Relaxed surfaces of Bi4Te3Au (R-3m)

Miller indices refer to the conventional cell with roughly a = 4.4 Å, c = 92.9 Å. A slab's termination, or an adsorbate's site, needn't be the most stable one. Unless it was free, the lattice is the bulk crystal's, which may come from another functional.

A (10-11) slab (6 Au, 24 Bi and 18 Te atoms), relaxed in r2SCAN+D4 with the first 24 atoms held:
48
Lattice="4.3894 0 0 -2.1947 31.1529 0 0 0 28.5105" pbc="T T F"
Bi 2.195 19.583 11.565
Bi 2.195 14.446 11.774
Te 2.195 9.221 11.987
Bi 2.195 3.385 12.225
Bi 0 28.077 12.488
Te 0 22.241 12.725
Bi 0 17.016 12.938
Bi 0 11.879 13.147
Te 0 5.496 13.407
Te 2.195 29.838 13.684
Bi 2.195 24.035 13.92
Au 2.195 18.41 14.149
Au 2.195 13.207 14.361
Bi 2.195 7.582 14.59
Te 2.195 1.778 14.826
Te 0 26.121 15.104
Bi 0 19.738 15.363
Bi 0 14.601 15.573
Te 0 9.376 15.785
Bi 0 3.54 16.023
Bi 2.195 28.231 16.286
Te 2.195 22.395 16.523
Bi 2.195 17.171 16.736
Bi 2.195 12.033 16.945
Te 2.195 1.269 7.356
Bi 0 2.886 8.419
Te 2.195 21.833 9.114
Bi 2.195 16.839 9.51
Te 2.195 5.353 9.675
Bi 2.195 11.515 9.733
Bi 0 23.606 10.11
Au 0 18.272 10.371
Au 0 12.989 10.594
Bi 0 7.2 10.825
Te 0 1.59 11.084
Te 2.195 25.884 11.464
Te 2.195 5.732 17.047
Te 0 30.026 17.426
Bi 0 24.417 17.686
Au 0 18.628 17.917
Au 0 13.345 18.14
Bi 0 8.011 18.401
Bi 2.195 20.102 18.777
Te 2.195 26.264 18.836
Bi 2.195 14.778 19
Te 2.195 9.784 19.397
Bi 0 28.731 20.092
Te 2.195 30.348 21.154

A (01-15) slab (6 Au, 24 Bi and 18 Te atoms), relaxed in r2SCAN+D4 with the first 26 atoms held:
48
Lattice="4.3894 0 0 2.1947 31.7653 0 0 0 29.2546" pbc="T T F"
Te 4.389 28.96 11.827
Bi 2.195 10.225 11.893
Bi 2.195 24.048 12.12
Bi 4.389 19.781 12.545
Bi 4.389 7.404 12.612
Bi 2.195 15.263 12.918
Bi 2.195 2.886 12.985
Bi 2.195 30.385 13.41
Bi 4.389 12.442 13.637
Te 4.389 25.472 13.703
Au 2.195 8.403 14.108
Te 2.195 21.523 14.192
Te 4.389 4.343 14.575
Te 4.389 17.566 14.68
Te 2.195 0.386 15.062
Au 2.195 13.506 15.147
Bi 4.389 9.467 15.618
Te 2.195 28.202 15.552
Bi 4.389 23.29 15.845
Bi 2.195 6.646 16.336
Bi 2.195 19.023 16.269
Bi 4.389 14.505 16.643
Bi 4.389 2.128 16.71
Bi 4.389 29.627 17.135
Bi 2.195 11.684 17.362
Te 2.195 24.714 17.428
Te 4.389 18.723 7.356
Te 2.195 29.719 8.139
Bi 2.195 20.112 8.728
Bi 2.195 11.94 8.882
Bi 2.195 14.845 9.633
Bi 4.389 30.956 9.628
Au 4.389 11.368 10.507
Te 4.389 22.155 10.62
Te 2.195 18.261 11.049
Au 4.389 14.282 11.359
Te 4.389 1.224 11.507
Te 4.389 20.685 17.748
Au 4.389 7.627 17.896
Te 2.195 3.648 18.206
Te 2.195 31.519 18.634
Au 4.389 10.541 18.748
Bi 2.195 7.064 19.622
Bi 2.195 22.719 19.626
Bi 2.195 9.969 20.373
Bi 2.195 1.797 20.527
Te 4.389 23.956 21.116
Te 4.389 3.186 21.898

A (01-12) slab (6 Au, 24 Bi and 18 Te atoms), relaxed in r2SCAN+D4 with the first 18 atoms held:
48
Lattice="4.3894 0 0 0 31.2301 0 0 0 25.4226" pbc="T T F"
Te 0 4.865 10.615
Te 2.195 25.439 11.019
Bi 0 11.232 11.133
Te 2.195 1.003 11.572
Bi 0 16.357 11.551
Bi 2.195 6.792 12.043
Te 0 21.569 11.975
Bi 0 27.39 12.449
Au 2.195 12.403 12.5
Au 2.195 17.593 12.923
Bi 0 2.606 12.974
Te 0 8.427 13.448
Bi 2.195 23.205 13.379
Bi 0 13.639 13.872
Te 2.195 28.993 13.851
Bi 0 18.764 14.289
Te 2.195 4.557 14.404
Te 0 25.131 14.808
Te 0 25.55 7.248
Bi 2.195 11.587 7.639
Bi 2.195 16.855 7.618
Te 0 1.024 7.727
Te 2.195 21.683 8.136
Bi 0 6.978 8.552
Au 0 12.839 8.735
Bi 2.195 27.264 8.65
Bi 2.195 2.478 9.023
Au 0 17.928 8.954
Bi 0 23.427 9.334
Te 2.195 8.817 9.532
Bi 2.195 14.433 9.538
Bi 2.195 19.259 10.044
Te 0 29.097 10.109
Te 0 0.899 15.313
Bi 2.195 10.737 15.379
Bi 2.195 15.564 15.885
Te 2.195 21.18 15.89
Bi 0 6.57 16.089
Bi 2.195 27.518 16.4
Au 0 12.068 16.469
Au 0 17.157 16.687
Bi 2.195 2.732 16.772
Bi 0 23.019 16.871
Te 2.195 8.313 17.286
Te 0 28.972 17.695
Bi 2.195 13.142 17.804
Bi 2.195 18.409 17.783
Te 0 4.446 18.174
